Relaxed structures from a DFT study of these cases:
- a 2-atom Cu cluster on Ru(0001)
- a single Cu adatom on Ru(0001)
- a 3-atom Cu cluster on Ru(0001)
- a 4-atom Cu cluster on Ru(0001)
- a 5-atom Cu cluster on Ru(0001)
- a 6-atom Cu cluster on Ru(0001)

They can include metastable forms and reference structures, such as a clean host or a free molecule. Learned potentials proposed many of the starting structures, and made any amorphous part.

A slab (CuRu64), relaxed in r2SCAN+rVV10 with the first 32 atoms held:
65
Lattice="10.7864 0 0 5.3932 9.3413 0 0 0 24.9" pbc="T T F"
Ru 0 0 2
Ru 2.697 0 2
Ru 5.393 0 2
Ru 8.09 0 2
Ru 1.348 2.335 2
Ru 4.045 2.335 2
Ru 6.742 2.335 2
Ru 9.438 2.335 2
Ru 2.697 4.671 2
Ru 5.393 4.671 2
Ru 8.09 4.671 2
Ru 10.786 4.671 2
Ru 4.045 7.006 2
Ru 6.742 7.006 2
Ru 9.438 7.006 2
Ru 12.135 7.006 2
Ru 2.697 1.557 4.127
Ru 5.393 1.557 4.127
Ru 8.09 1.557 4.127
Ru 10.786 1.557 4.127
Ru 4.045 3.892 4.127
Ru 6.742 3.892 4.127
Ru 9.438 3.892 4.127
Ru 12.135 3.892 4.127
Ru 5.393 6.228 4.127
Ru 8.09 6.228 4.127
Ru 10.786 6.228 4.127
Ru 13.483 6.228 4.127
Ru 6.742 8.563 4.127
Ru 9.438 8.563 4.127
Ru 12.135 8.563 4.127
Ru 14.831 8.563 4.127
Ru 2.699 0.002 6.25
Ru 5.396 0.003 6.248
Ru 8.092 0.002 6.25
Ru 1.352 2.332 6.242
Ru 4.048 2.337 6.248
Ru 6.743 2.336 6.248
Ru 9.439 2.332 6.242
Ru 2.704 4.674 6.242
Ru 5.396 4.673 6.249
Ru 8.087 4.674 6.242
Ru 9.437 7.011 6.242
Ru 12.141 7.011 6.242
Ru 0.003 0 6.258
Ru 10.789 4.672 6.255
Ru 4.049 7.009 6.258
Ru 6.743 7.009 6.258
Ru 2.694 1.565 8.306
Ru 5.395 1.558 8.304
Ru 8.096 1.565 8.306
Ru 10.788 1.558 8.313
Ru 4.039 3.894 8.306
Ru 6.751 3.894 8.306
Ru 9.404 3.873 8.314
Ru 12.173 3.873 8.314
Ru 5.395 6.227 8.311
Ru 8.092 6.229 8.313
Ru 13.485 6.229 8.313
Ru 10.789 6.271 8.315
Ru 6.745 8.565 8.311
Ru 9.444 8.557 8.306
Ru 12.133 8.557 8.306
Ru 14.832 8.565 8.311
Cu 10.788 4.673 10.235

A slab (CuRu64), relaxed in r2SCAN+rVV10 with the first 32 atoms held:
65
Lattice="10.7864 0 0 5.3932 9.3413 0 0 0 24.9" pbc="T T F"
Ru 0 0 2
Ru 2.697 0 2
Ru 5.393 0 2
Ru 8.09 0 2
Ru 1.348 2.335 2
Ru 4.045 2.335 2
Ru 6.742 2.335 2
Ru 9.438 2.335 2
Ru 2.697 4.671 2
Ru 5.393 4.671 2
Ru 8.09 4.671 2
Ru 10.786 4.671 2
Ru 4.045 7.006 2
Ru 6.742 7.006 2
Ru 9.438 7.006 2
Ru 12.135 7.006 2
Ru 2.697 1.557 4.127
Ru 5.393 1.557 4.127
Ru 8.09 1.557 4.127
Ru 10.786 1.557 4.127
Ru 4.045 3.892 4.127
Ru 6.742 3.892 4.127
Ru 9.438 3.892 4.127
Ru 12.135 3.892 4.127
Ru 5.393 6.228 4.127
Ru 8.09 6.228 4.127
Ru 10.786 6.228 4.127
Ru 13.483 6.228 4.127
Ru 6.742 8.563 4.127
Ru 9.438 8.563 4.127
Ru 12.135 8.563 4.127
Ru 14.831 8.563 4.127
Ru 2.7 0.002 6.246
Ru 5.395 0.002 6.246
Ru 4.048 2.337 6.246
Ru 6.753 2.342 6.24
Ru 12.128 2.342 6.24
Ru 4.047 7.008 6.25
Ru 9.441 6.997 6.24
Ru 0.002 0.001 6.25
Ru 8.093 0.001 6.25
Ru 9.441 2.336 6.255
Ru 2.699 4.673 6.25
Ru 5.396 4.673 6.25
Ru 8.092 4.673 6.255
Ru 10.79 4.673 6.254
Ru 6.743 7.007 6.25
Ru 12.138 7.007 6.25
Ru 2.675 1.572 8.316
Ru 5.42 1.572 8.316
Ru 8.088 1.558 8.307
Ru 10.793 1.558 8.307
Ru 4.047 3.888 8.313
Ru 6.742 3.89 8.307
Ru 9.44 3.894 8.31
Ru 12.139 3.89 8.307
Ru 5.394 6.23 8.307
Ru 8.094 6.232 8.307
Ru 10.786 6.232 8.307
Ru 13.486 6.23 8.307
Ru 9.44 8.537 8.316
Ru 6.748 8.567 8.313
Ru 12.132 8.567 8.313
Ru 14.834 8.563 8.307
Cu 4.047 0.781 10.269

A slab (CuRu64), relaxed in RPBE with the first 32 atoms held:
65
Lattice="10.9376 0 0 5.4688 9.4723 0 0 0 25.2491" pbc="T T F"
Ru 0 0 2.028
Ru 2.735 0 2.028
Ru 5.469 0 2.028
Ru 8.203 0 2.028
Ru 1.367 2.368 2.028
Ru 4.102 2.368 2.028
Ru 6.837 2.368 2.028
Ru 9.57 2.368 2.028
Ru 2.735 4.737 2.028
Ru 5.469 4.737 2.028
Ru 8.203 4.737 2.028
Ru 10.937 4.737 2.028
Ru 4.102 7.104 2.028
Ru 6.836 7.104 2.028
Ru 9.57 7.104 2.028
Ru 12.305 7.104 2.028
Ru 2.735 1.579 4.185
Ru 5.469 1.579 4.185
Ru 8.203 1.579 4.185
Ru 10.937 1.579 4.185
Ru 4.102 3.947 4.185
Ru 6.836 3.947 4.185
Ru 9.57 3.947 4.185
Ru 12.305 3.947 4.185
Ru 5.469 6.315 4.185
Ru 8.203 6.315 4.185
Ru 10.937 6.315 4.185
Ru 13.672 6.315 4.185
Ru 6.837 8.683 4.185
Ru 9.57 8.683 4.185
Ru 12.305 8.683 4.185
Ru 15.039 8.683 4.185
Ru 2.734 0 6.337
Ru 5.469 0.001 6.334
Ru 8.203 0 6.337
Ru 1.369 2.363 6.329
Ru 4.102 2.368 6.335
Ru 6.835 2.368 6.334
Ru 9.569 2.363 6.33
Ru 2.74 4.738 6.329
Ru 5.469 4.737 6.337
Ru 8.198 4.738 6.33
Ru 10.938 4.736 6.34
Ru 4.103 7.105 6.345
Ru 6.834 7.105 6.345
Ru 9.566 7.108 6.33
Ru 12.309 7.108 6.33
Ru 5.469 9.471 6.345
Ru 2.73 1.585 8.418
Ru 5.469 1.579 8.416
Ru 8.207 1.585 8.418
Ru 10.938 1.576 8.425
Ru 4.094 3.947 8.418
Ru 6.843 3.947 8.418
Ru 9.54 3.929 8.428
Ru 12.335 3.929 8.428
Ru 5.469 6.313 8.423
Ru 8.201 6.316 8.425
Ru 13.674 6.316 8.424
Ru 10.938 6.35 8.428
Ru 6.837 8.684 8.423
Ru 9.574 8.676 8.418
Ru 12.301 8.676 8.418
Ru 15.038 8.684 8.423
Cu 10.938 4.736 10.422

A slab (CuRu64), relaxed in PBEsol with the first 32 atoms held:
65
Lattice="10.7644 0 0 5.3822 9.3222 0 0 0 24.8492" pbc="T T F"
Ru 0 0 1.996
Ru 2.692 0 1.996
Ru 5.382 0 1.996
Ru 8.073 0 1.996
Ru 1.345 2.33 1.996
Ru 4.037 2.33 1.996
Ru 6.728 2.33 1.996
Ru 9.419 2.33 1.996
Ru 2.692 4.662 1.996
Ru 5.382 4.662 1.996
Ru 8.073 4.662 1.996
Ru 10.764 4.662 1.996
Ru 4.037 6.992 1.996
Ru 6.728 6.992 1.996
Ru 9.419 6.992 1.996
Ru 12.11 6.992 1.996
Ru 2.692 1.554 4.119
Ru 5.382 1.554 4.119
Ru 8.073 1.554 4.119
Ru 10.764 1.554 4.119
Ru 4.037 3.884 4.119
Ru 6.728 3.884 4.119
Ru 9.419 3.884 4.119
Ru 12.11 3.884 4.119
Ru 5.382 6.215 4.119
Ru 8.073 6.215 4.119
Ru 10.764 6.215 4.119
Ru 13.456 6.215 4.119
Ru 6.728 8.546 4.119
Ru 9.419 8.546 4.119
Ru 12.11 8.546 4.119
Ru 14.801 8.546 4.119
Ru 0.003 0 6.245
Ru 2.693 0.002 6.237
Ru 5.385 0.003 6.235
Ru 8.076 0.002 6.237
Ru 1.349 2.327 6.23
Ru 4.04 2.332 6.236
Ru 6.729 2.332 6.236
Ru 9.42 2.327 6.23
Ru 2.699 4.665 6.23
Ru 5.385 4.663 6.237
Ru 8.07 4.665 6.23
Ru 10.767 4.663 6.243
Ru 4.04 6.994 6.245
Ru 6.729 6.994 6.245
Ru 9.417 6.997 6.23
Ru 12.117 6.997 6.23
Ru 2.688 1.562 8.291
Ru 5.384 1.555 8.289
Ru 8.08 1.562 8.291
Ru 10.766 1.555 8.298
Ru 4.031 3.886 8.291
Ru 6.737 3.886 8.291
Ru 9.385 3.865 8.299
Ru 12.148 3.865 8.299
Ru 5.384 6.214 8.296
Ru 8.075 6.216 8.298
Ru 13.457 6.216 8.298
Ru 10.767 6.258 8.3
Ru 6.731 8.548 8.296
Ru 9.424 8.54 8.291
Ru 12.108 8.54 8.291
Ru 14.802 8.548 8.296
Cu 10.766 4.663 10.216

A slab (Cu2Ru64), relaxed in r2SCAN+rVV10 with the first 32 atoms held:
66
Lattice="10.7864 0 0 5.3932 9.3413 0 0 0 24.9" pbc="T T F"
Ru 0 0 2
Ru 2.697 0 2
Ru 5.393 0 2
Ru 8.09 0 2
Ru 1.348 2.335 2
Ru 4.045 2.335 2
Ru 6.742 2.335 2
Ru 9.438 2.335 2
Ru 2.697 4.671 2
Ru 5.393 4.671 2
Ru 8.09 4.671 2
Ru 10.786 4.671 2
Ru 4.045 7.006 2
Ru 6.742 7.006 2
Ru 9.438 7.006 2
Ru 12.135 7.006 2
Ru 2.697 1.557 4.127
Ru 5.393 1.557 4.127
Ru 8.09 1.557 4.127
Ru 10.786 1.557 4.127
Ru 4.045 3.892 4.127
Ru 6.742 3.892 4.127
Ru 9.438 3.892 4.127
Ru 12.135 3.892 4.127
Ru 5.393 6.228 4.127
Ru 8.09 6.228 4.127
Ru 10.786 6.228 4.127
Ru 13.483 6.228 4.127
Ru 6.742 8.563 4.127
Ru 9.438 8.563 4.127
Ru 12.135 8.563 4.127
Ru 14.831 8.563 4.127
Ru 0 0.001 6.248
Ru 2.696 0.001 6.249
Ru 1.348 2.334 6.248
Ru 4.043 2.331 6.241
Ru 6.741 2.322 6.235
Ru 9.439 2.331 6.241
Ru 5.384 4.672 6.245
Ru 8.099 4.671 6.245
Ru 10.788 4.673 6.246
Ru 13.481 4.673 6.246
Ru 6.741 7.014 6.233
Ru 9.441 7.009 6.254
Ru 12.134 7.008 6.262
Ru 14.827 7.01 6.253
Ru 10.787 9.34 6.257
Ru 13.482 9.34 6.257
Ru 2.702 1.565 8.304
Ru 5.395 1.558 8.308
Ru 8.087 1.559 8.309
Ru 10.781 1.567 8.304
Ru 4.016 3.881 8.317
Ru 6.741 3.851 8.302
Ru 9.472 3.878 8.318
Ru 12.134 3.893 8.304
Ru 10.785 6.226 8.315
Ru 13.484 6.226 8.315
Ru 5.386 6.272 8.314
Ru 8.095 6.272 8.315
Ru 6.743 8.553 8.305
Ru 9.433 8.561 8.308
Ru 12.135 8.566 8.311
Ru 14.837 8.559 8.307
Cu 5.49 4.689 10.263
Cu 8 4.683 10.261

A slab (Cu2Ru64), relaxed in r2SCAN+rVV10 with the first 32 atoms held:
66
Lattice="10.7864 0 0 5.3932 9.3413 0 0 0 24.9" pbc="T T F"
Ru 0 0 2
Ru 2.697 0 2
Ru 5.393 0 2
Ru 8.09 0 2
Ru 1.348 2.335 2
Ru 4.045 2.335 2
Ru 6.742 2.335 2
Ru 9.438 2.335 2
Ru 2.697 4.671 2
Ru 5.393 4.671 2
Ru 8.09 4.671 2
Ru 10.786 4.671 2
Ru 4.045 7.006 2
Ru 6.742 7.006 2
Ru 9.438 7.006 2
Ru 12.135 7.006 2
Ru 2.697 1.557 4.127
Ru 5.393 1.557 4.127
Ru 8.09 1.557 4.127
Ru 10.786 1.557 4.127
Ru 4.045 3.892 4.127
Ru 6.742 3.892 4.127
Ru 9.438 3.892 4.127
Ru 12.135 3.892 4.127
Ru 5.393 6.228 4.127
Ru 8.09 6.228 4.127
Ru 10.786 6.228 4.127
Ru 13.483 6.228 4.127
Ru 6.742 8.563 4.127
Ru 9.438 8.563 4.127
Ru 12.135 8.563 4.127
Ru 14.831 8.563 4.127
Ru 5.394 0.001 6.248
Ru 4.037 2.339 6.242
Ru 6.737 2.338 6.238
Ru 9.449 2.342 6.238
Ru 5.386 4.677 6.242
Ru 8.09 4.67 6.247
Ru 10.792 4.674 6.246
Ru 6.742 7.008 6.25
Ru 12.134 7 6.246
Ru 13.483 9.329 6.238
Ru 1.35 2.335 6.254
Ru 2.697 4.671 6.258
Ru 4.046 7.006 6.255
Ru 9.438 7.006 6.252
Ru 5.398 9.339 6.25
Ru 8.088 9.34 6.251
Ru 8.127 1.537 8.311
Ru 2.703 1.556 8.306
Ru 5.366 1.562 8.32
Ru 10.786 1.559 8.309
Ru 4.05 3.889 8.303
Ru 6.727 3.914 8.317
Ru 9.452 3.903 8.32
Ru 12.132 3.89 8.308
Ru 5.398 6.224 8.306
Ru 8.09 6.221 8.313
Ru 10.787 6.228 8.304
Ru 13.484 6.232 8.307
Ru 12.135 8.543 8.32
Ru 6.745 8.561 8.308
Ru 9.444 8.567 8.313
Ru 14.83 8.565 8.311
Cu 6.782 0.856 10.29
Cu 8.027 3.032 10.295

A slab (Cu2Ru64), relaxed in RPBE with the first 32 atoms held:
66
Lattice="10.9376 0 0 5.4688 9.4723 0 0 0 25.2491" pbc="T T F"
Ru 0 0 2.028
Ru 2.735 0 2.028
Ru 5.469 0 2.028
Ru 8.203 0 2.028
Ru 1.367 2.368 2.028
Ru 4.102 2.368 2.028
Ru 6.837 2.368 2.028
Ru 9.57 2.368 2.028
Ru 2.735 4.737 2.028
Ru 5.469 4.737 2.028
Ru 8.203 4.737 2.028
Ru 10.937 4.737 2.028
Ru 4.102 7.104 2.028
Ru 6.836 7.104 2.028
Ru 9.57 7.104 2.028
Ru 12.305 7.104 2.028
Ru 2.735 1.579 4.185
Ru 5.469 1.579 4.185
Ru 8.203 1.579 4.185
Ru 10.937 1.579 4.185
Ru 4.102 3.947 4.185
Ru 6.836 3.947 4.185
Ru 9.57 3.947 4.185
Ru 12.305 3.947 4.185
Ru 5.469 6.315 4.185
Ru 8.203 6.315 4.185
Ru 10.937 6.315 4.185
Ru 13.672 6.315 4.185
Ru 6.837 8.683 4.185
Ru 9.57 8.683 4.185
Ru 12.305 8.683 4.185
Ru 15.039 8.683 4.185
Ru 0 0.001 6.335
Ru 2.734 0.001 6.335
Ru 5.47 -0.001 6.344
Ru 8.202 -0.001 6.344
Ru 1.367 2.367 6.334
Ru 4.1 2.363 6.328
Ru 6.836 2.357 6.325
Ru 9.572 2.363 6.327
Ru 5.46 4.737 6.332
Ru 8.212 4.737 6.332
Ru 10.94 4.738 6.332
Ru 13.67 4.738 6.332
Ru 6.836 7.113 6.321
Ru 9.574 7.108 6.341
Ru 12.305 7.106 6.349
Ru 15.035 7.108 6.34
Ru 2.739 1.587 8.416
Ru 5.471 1.58 8.421
Ru 8.201 1.58 8.421
Ru 10.933 1.588 8.416
Ru 4.073 3.935 8.429
Ru 6.835 3.911 8.425
Ru 9.602 3.933 8.429
Ru 12.304 3.947 8.416
Ru 10.937 6.314 8.427
Ru 13.672 6.314 8.427
Ru 5.461 6.356 8.428
Ru 8.21 6.357 8.429
Ru 6.837 8.671 8.417
Ru 9.565 8.681 8.42
Ru 12.305 8.686 8.424
Ru 15.045 8.68 8.42
Cu 8.128 4.747 10.447
Cu 5.549 4.75 10.451

A slab (Cu2Ru64), relaxed in PBEsol with the first 32 atoms held:
66
Lattice="10.7644 0 0 5.3822 9.3222 0 0 0 24.8492" pbc="T T F"
Ru 0 0 1.996
Ru 2.692 0 1.996
Ru 5.382 0 1.996
Ru 8.073 0 1.996
Ru 1.345 2.33 1.996
Ru 4.037 2.33 1.996
Ru 6.728 2.33 1.996
Ru 9.419 2.33 1.996
Ru 2.692 4.662 1.996
Ru 5.382 4.662 1.996
Ru 8.073 4.662 1.996
Ru 10.764 4.662 1.996
Ru 4.037 6.992 1.996
Ru 6.728 6.992 1.996
Ru 9.419 6.992 1.996
Ru 12.11 6.992 1.996
Ru 2.692 1.554 4.119
Ru 5.382 1.554 4.119
Ru 8.073 1.554 4.119
Ru 10.764 1.554 4.119
Ru 4.037 3.884 4.119
Ru 6.728 3.884 4.119
Ru 9.419 3.884 4.119
Ru 12.11 3.884 4.119
Ru 5.382 6.215 4.119
Ru 8.073 6.215 4.119
Ru 10.764 6.215 4.119
Ru 13.456 6.215 4.119
Ru 6.728 8.546 4.119
Ru 9.419 8.546 4.119
Ru 12.11 8.546 4.119
Ru 14.801 8.546 4.119
Ru 0 0.001 6.236
Ru 2.691 0.001 6.237
Ru 1.345 2.33 6.236
Ru 4.035 2.326 6.229
Ru 6.728 2.317 6.223
Ru 9.42 2.326 6.229
Ru 5.373 4.662 6.232
Ru 8.082 4.662 6.232
Ru 10.766 4.663 6.233
Ru 13.453 4.663 6.233
Ru 6.728 7 6.221
Ru 9.422 6.995 6.241
Ru 14.796 6.995 6.241
Ru 10.765 9.321 6.245
Ru 13.454 9.321 6.245
Ru 12.109 6.993 6.25
Ru 2.696 1.562 8.289
Ru 5.384 1.555 8.293
Ru 8.071 1.556 8.294
Ru 10.759 1.563 8.289
Ru 6.727 3.844 8.287
Ru 4.008 3.873 8.302
Ru 9.453 3.87 8.303
Ru 12.109 3.885 8.289
Ru 10.763 6.213 8.3
Ru 13.457 6.213 8.3
Ru 5.375 6.259 8.299
Ru 8.079 6.259 8.3
Ru 6.729 8.535 8.29
Ru 9.414 8.543 8.293
Ru 12.11 8.549 8.296
Ru 14.807 8.542 8.292
Cu 5.479 4.68 10.244
Cu 7.983 4.673 10.242

A slab (Cu3Ru64), relaxed in r2SCAN+rVV10 with the first 32 atoms held:
67
Lattice="10.7864 0 0 5.3932 9.3413 0 0 0 24.9" pbc="T T F"
Ru 0 0 2
Ru 2.697 0 2
Ru 5.393 0 2
Ru 8.09 0 2
Ru 1.348 2.335 2
Ru 4.045 2.335 2
Ru 6.742 2.335 2
Ru 9.438 2.335 2
Ru 2.697 4.671 2
Ru 5.393 4.671 2
Ru 8.09 4.671 2
Ru 10.786 4.671 2
Ru 4.045 7.006 2
Ru 6.742 7.006 2
Ru 9.438 7.006 2
Ru 12.135 7.006 2
Ru 2.697 1.557 4.127
Ru 5.393 1.557 4.127
Ru 8.09 1.557 4.127
Ru 10.786 1.557 4.127
Ru 4.045 3.892 4.127
Ru 6.742 3.892 4.127
Ru 9.438 3.892 4.127
Ru 12.135 3.892 4.127
Ru 5.393 6.228 4.127
Ru 8.09 6.228 4.127
Ru 10.786 6.228 4.127
Ru 13.483 6.228 4.127
Ru 6.742 8.563 4.127
Ru 9.438 8.563 4.127
Ru 12.135 8.563 4.127
Ru 14.831 8.563 4.127
Ru 2.69 0.007 6.249
Ru 5.396 0.016 6.238
Ru 8.102 0.007 6.25
Ru 4.046 2.339 6.246
Ru 6.746 2.339 6.246
Ru 2.7 4.67 6.246
Ru 5.395 4.672 6.249
Ru 8.091 4.67 6.246
Ru 10.789 4.662 6.249
Ru 4.05 7.008 6.246
Ru 6.741 7.008 6.246
Ru 9.428 7 6.238
Ru 12.15 7 6.238
Ru 0.003 0.005 6.261
Ru 1.348 2.335 6.261
Ru 9.443 2.336 6.261
Ru 2.701 1.558 8.312
Ru 5.395 1.587 8.323
Ru 8.089 1.558 8.312
Ru 10.788 1.558 8.312
Ru 4.046 3.893 8.306
Ru 6.745 3.893 8.306
Ru 9.439 3.896 8.312
Ru 12.138 3.895 8.312
Ru 5.395 6.23 8.306
Ru 8.067 6.215 8.322
Ru 10.788 6.181 8.301
Ru 13.51 6.215 8.323
Ru 6.744 8.562 8.312
Ru 9.399 8.588 8.301
Ru 12.178 8.588 8.301
Ru 14.832 8.562 8.312
Cu 9.537 7.064 10.288
Cu 12.037 7.064 10.287
Cu 10.787 9.229 10.288

A slab (Cu3Ru64), relaxed in r2SCAN+rVV10 with the first 32 atoms held:
67
Lattice="10.7864 0 0 5.3932 9.3413 0 0 0 24.9" pbc="T T F"
Ru 0 0 2
Ru 2.697 0 2
Ru 5.393 0 2
Ru 8.09 0 2
Ru 1.348 2.335 2
Ru 4.045 2.335 2
Ru 6.742 2.335 2
Ru 9.438 2.335 2
Ru 2.697 4.671 2
Ru 5.393 4.671 2
Ru 8.09 4.671 2
Ru 10.786 4.671 2
Ru 4.045 7.006 2
Ru 6.742 7.006 2
Ru 9.438 7.006 2
Ru 12.135 7.006 2
Ru 2.697 1.557 4.127
Ru 5.393 1.557 4.127
Ru 8.09 1.557 4.127
Ru 10.786 1.557 4.127
Ru 4.045 3.892 4.127
Ru 6.742 3.892 4.127
Ru 9.438 3.892 4.127
Ru 12.135 3.892 4.127
Ru 5.393 6.228 4.127
Ru 8.09 6.228 4.127
Ru 10.786 6.228 4.127
Ru 13.483 6.228 4.127
Ru 6.742 8.563 4.127
Ru 9.438 8.563 4.127
Ru 12.135 8.563 4.127
Ru 14.831 8.563 4.127
Ru 5.395 0.001 6.249
Ru 8.088 0.001 6.249
Ru 1.348 2.318 6.239
Ru 4.051 2.332 6.235
Ru 6.742 2.334 6.25
Ru 9.432 2.332 6.235
Ru 2.712 4.679 6.239
Ru 10.772 4.679 6.239
Ru 12.135 7.013 6.235
Ru 5.394 4.673 6.254
Ru 8.089 4.673 6.254
Ru 4.048 7.006 6.255
Ru 6.742 7.006 6.264
Ru 9.435 7.006 6.255
Ru 5.394 9.339 6.254
Ru 8.089 9.339 6.254
Ru 2.727 1.529 8.317
Ru 10.757 1.529 8.317
Ru 5.38 1.566 8.307
Ru 8.103 1.565 8.307
Ru 4.085 3.879 8.318
Ru 6.742 3.888 8.307
Ru 9.398 3.879 8.318
Ru 12.135 3.891 8.277
Ru 5.39 6.226 8.317
Ru 8.093 6.226 8.317
Ru 10.778 6.268 8.319
Ru 13.492 6.268 8.319
Ru 12.135 8.546 8.307
Ru 6.742 8.566 8.316
Ru 9.442 8.565 8.306
Ru 14.827 8.565 8.306
Cu 12.135 2.44 10.287
Cu 10.877 4.615 10.287
Cu 13.392 4.615 10.287

A slab (Cu3Ru64), relaxed in r2SCAN+rVV10 with the first 32 atoms held:
67
Lattice="10.7864 0 0 5.3932 9.3413 0 0 0 24.9" pbc="T T F"
Ru 0 0 2
Ru 2.697 0 2
Ru 5.393 0 2
Ru 8.09 0 2
Ru 1.348 2.335 2
Ru 4.045 2.335 2
Ru 6.742 2.335 2
Ru 9.438 2.335 2
Ru 2.697 4.671 2
Ru 5.393 4.671 2
Ru 8.09 4.671 2
Ru 10.786 4.671 2
Ru 4.045 7.006 2
Ru 6.742 7.006 2
Ru 9.438 7.006 2
Ru 12.135 7.006 2
Ru 2.697 1.557 4.127
Ru 5.393 1.557 4.127
Ru 8.09 1.557 4.127
Ru 10.786 1.557 4.127
Ru 4.045 3.892 4.127
Ru 6.742 3.892 4.127
Ru 9.438 3.892 4.127
Ru 12.135 3.892 4.127
Ru 5.393 6.228 4.127
Ru 8.09 6.228 4.127
Ru 10.786 6.228 4.127
Ru 13.483 6.228 4.127
Ru 6.742 8.563 4.127
Ru 9.438 8.563 4.127
Ru 12.135 8.563 4.127
Ru 14.831 8.563 4.127
Ru 1.348 2.322 6.241
Ru 4.046 2.332 6.241
Ru 6.741 2.336 6.248
Ru 9.436 2.332 6.241
Ru 2.706 4.673 6.244
Ru 5.394 4.672 6.244
Ru 8.089 4.673 6.244
Ru 10.776 4.673 6.244
Ru 12.134 7.014 6.237
Ru 0.002 -0.001 6.254
Ru 5.393 0.002 6.25
Ru 8.089 0.002 6.251
Ru 4.045 7.007 6.256
Ru 6.741 7.011 6.258
Ru 9.437 7.007 6.256
Ru 8.087 9.34 6.255
Ru 2.697 1.562 8.309
Ru 5.387 1.569 8.306
Ru 8.096 1.569 8.305
Ru 10.786 1.562 8.308
Ru 4.065 3.885 8.322
Ru 6.741 3.894 8.305
Ru 9.42 3.886 8.322
Ru 12.135 3.851 8.293
Ru 5.392 6.226 8.315
Ru 8.091 6.226 8.315
Ru 10.778 6.267 8.317
Ru 13.49 6.268 8.317
Ru 6.741 8.567 8.312
Ru 9.445 8.559 8.307
Ru 12.135 8.554 8.308
Ru 14.825 8.559 8.307
Cu 10.866 4.645 10.297
Cu 13.407 4.644 10.296
Cu 12.138 4.634 12.222

A slab (Cu3Ru64), relaxed in RPBE with the first 32 atoms held:
67
Lattice="10.9376 0 0 5.4688 9.4723 0 0 0 25.2491" pbc="T T F"
Ru 0 0 2.028
Ru 2.735 0 2.028
Ru 5.469 0 2.028
Ru 8.203 0 2.028
Ru 1.367 2.368 2.028
Ru 4.102 2.368 2.028
Ru 6.837 2.368 2.028
Ru 9.57 2.368 2.028
Ru 2.735 4.737 2.028
Ru 5.469 4.737 2.028
Ru 8.203 4.737 2.028
Ru 10.937 4.737 2.028
Ru 4.102 7.104 2.028
Ru 6.836 7.104 2.028
Ru 9.57 7.104 2.028
Ru 12.305 7.104 2.028
Ru 2.735 1.579 4.185
Ru 5.469 1.579 4.185
Ru 8.203 1.579 4.185
Ru 10.937 1.579 4.185
Ru 4.102 3.947 4.185
Ru 6.836 3.947 4.185
Ru 9.57 3.947 4.185
Ru 12.305 3.947 4.185
Ru 5.469 6.315 4.185
Ru 8.203 6.315 4.185
Ru 10.937 6.315 4.185
Ru 13.672 6.315 4.185
Ru 6.837 8.683 4.185
Ru 9.57 8.683 4.185
Ru 12.305 8.683 4.185
Ru 15.039 8.683 4.185
Ru 2.726 0.004 6.338
Ru 5.468 0.014 6.325
Ru 8.21 0.004 6.337
Ru 10.937 0.003 6.347
Ru 4.099 2.37 6.331
Ru 6.837 2.37 6.331
Ru 9.572 2.366 6.347
Ru 12.301 2.366 6.347
Ru 2.735 4.733 6.331
Ru 5.468 4.736 6.334
Ru 8.201 4.733 6.331
Ru 10.937 4.727 6.337
Ru 4.104 7.104 6.331
Ru 6.832 7.104 6.331
Ru 9.557 7.097 6.325
Ru 12.316 7.096 6.325
Ru 2.735 1.579 8.423
Ru 5.468 1.606 8.433
Ru 8.2 1.579 8.423
Ru 10.937 1.578 8.423
Ru 4.1 3.946 8.417
Ru 6.836 3.946 8.417
Ru 9.568 3.948 8.423
Ru 12.305 3.948 8.423
Ru 5.468 6.316 8.417
Ru 8.178 6.301 8.433
Ru 10.937 6.269 8.42
Ru 13.695 6.301 8.432
Ru 6.836 8.681 8.423
Ru 9.53 8.705 8.42
Ru 12.343 8.705 8.42
Ru 15.038 8.681 8.423
Cu 9.653 7.152 10.465
Cu 12.22 7.152 10.465
Cu 10.936 9.376 10.465

A slab (Cu3Ru64), relaxed in PBEsol with the first 32 atoms held:
67
Lattice="10.7644 0 0 5.3822 9.3222 0 0 0 24.8492" pbc="T T F"
Ru 0 0 1.996
Ru 2.692 0 1.996
Ru 5.382 0 1.996
Ru 8.073 0 1.996
Ru 1.345 2.33 1.996
Ru 4.037 2.33 1.996
Ru 6.728 2.33 1.996
Ru 9.419 2.33 1.996
Ru 2.692 4.662 1.996
Ru 5.382 4.662 1.996
Ru 8.073 4.662 1.996
Ru 10.764 4.662 1.996
Ru 4.037 6.992 1.996
Ru 6.728 6.992 1.996
Ru 9.419 6.992 1.996
Ru 12.11 6.992 1.996
Ru 2.692 1.554 4.119
Ru 5.382 1.554 4.119
Ru 8.073 1.554 4.119
Ru 10.764 1.554 4.119
Ru 4.037 3.884 4.119
Ru 6.728 3.884 4.119
Ru 9.419 3.884 4.119
Ru 12.11 3.884 4.119
Ru 5.382 6.215 4.119
Ru 8.073 6.215 4.119
Ru 10.764 6.215 4.119
Ru 13.456 6.215 4.119
Ru 6.728 8.546 4.119
Ru 9.419 8.546 4.119
Ru 12.11 8.546 4.119
Ru 14.801 8.546 4.119
Ru 0.003 0.005 6.248
Ru 2.684 0.007 6.237
Ru 5.385 0.016 6.226
Ru 8.085 0.007 6.237
Ru 1.345 2.331 6.249
Ru 4.037 2.334 6.233
Ru 6.732 2.334 6.233
Ru 9.424 2.331 6.249
Ru 2.694 4.66 6.233
Ru 5.384 4.663 6.236
Ru 8.075 4.66 6.233
Ru 10.767 4.652 6.237
Ru 4.042 6.994 6.233
Ru 6.727 6.994 6.233
Ru 9.409 6.986 6.226
Ru 12.125 6.986 6.226
Ru 2.695 1.555 8.297
Ru 5.384 1.584 8.308
Ru 8.073 1.555 8.297
Ru 10.766 1.555 8.297
Ru 4.037 3.885 8.291
Ru 6.731 3.885 8.291
Ru 9.419 3.888 8.297
Ru 12.113 3.887 8.297
Ru 5.384 6.218 8.291
Ru 8.05 6.202 8.307
Ru 10.766 6.168 8.286
Ru 13.482 6.202 8.308
Ru 6.731 8.544 8.297
Ru 14.802 8.544 8.297
Ru 9.38 8.57 8.286
Ru 12.153 8.571 8.286
Cu 9.518 7.05 10.269
Cu 12.012 7.05 10.268
Cu 10.765 9.21 10.269
